Relaxed surfaces of HfMoN2 (P63/mmc)

Miller indices refer to the conventional cell with roughly a = 3.1 Å, c = 10.6 Å. A slab's termination, or an adsorbate's site, needn't be the most stable one. Unless it was free, the lattice is the bulk crystal's, which may come from another functional.

A (10-11) slab (20 Hf, 20 Mo and 40 N atoms), relaxed in r2SCAN with the first 26 atoms held:
80
Lattice="6.1647 0 0 1.5412 10.9335 0 0 0 27.943" pbc="T T F"
N 3.082 3.007 11.927
N 6.165 3.007 11.927
Mo 1.541 1.484 12.461
Mo 4.624 1.484 12.461
Hf 1.541 9.63 12.677
Hf 4.624 9.63 12.677
Mo 3.082 6.842 12.893
Mo 6.165 6.842 12.893
N 1.541 5.32 13.427
N 4.624 5.32 13.427
N 3.082 10.678 13.859
N 6.165 10.678 13.859
Hf 3.082 3.837 13.972
Hf 6.165 3.837 13.972
N 1.541 7.93 14.084
N 4.624 7.93 14.084
N 1.541 2.355 14.516
N 4.624 2.355 14.516
Mo 3.082 0.832 15.05
Mo 6.165 0.832 15.05
Hf 3.082 8.978 15.266
Hf 6.165 8.978 15.266
Mo 1.541 6.191 15.482
Mo 4.624 6.191 15.482
N 3.082 4.668 16.016
N 6.165 4.668 16.016
Hf 6.14 0.265 7.008
N 1.464 1.469 7.582
N 4.667 1.462 7.586
Mo 3.07 2.678 8.24
Mo 6.152 2.8 8.34
N 1.53 4.231 8.278
N 4.617 4.218 8.256
N 4.621 7.223 8.282
Hf 3.069 5.705 8.37
N 1.548 7.284 8.383
Hf 6.165 5.761 8.467
Mo 3.219 8.658 8.668
Mo 6.02 8.671 8.702
N 1.531 10.155 8.709
N 4.614 10.13 8.902
Hf 1.559 0.562 9.674
Hf 4.59 0.57 9.679
N 3.069 5.599 10.423
N 6.143 5.691 10.537
Hf 1.536 3.89 10.604
Hf 4.619 3.884 10.602
Mo 1.656 7.327 10.579
Mo 4.458 7.264 10.568
N 3.079 0.408 11.376
N 6.163 0.388 11.354
N 6.15 8.441 11.558
N 3.085 8.501 11.636
N 1.539 10.107 16.307
N 4.638 10.168 16.385
N 3.084 7.287 16.589
N 6.168 7.266 16.567
Hf 1.546 3.785 17.339
Hf 4.628 3.791 17.341
Mo 1.427 0.348 17.364
Mo 4.789 0.411 17.375
N 3.104 1.984 17.406
N 6.178 2.075 17.52
Hf 1.523 7.113 18.269
Hf 4.657 7.104 18.264
N 6.174 8.478 19.041
N 3.092 8.453 19.234
Mo 4.768 9.937 19.242
Mo 1.404 9.951 19.275
Hf 3.082 1.913 19.476
N 1.535 0.391 19.56
Hf 6.178 1.97 19.573
Mo 3.095 4.875 19.603
N 4.626 0.452 19.661
N 1.552 3.444 19.665
N 4.63 3.456 19.687
Mo 6.177 4.997 19.703
N 1.619 6.206 20.361
N 4.58 6.213 20.357
Hf 3.107 7.41 20.935
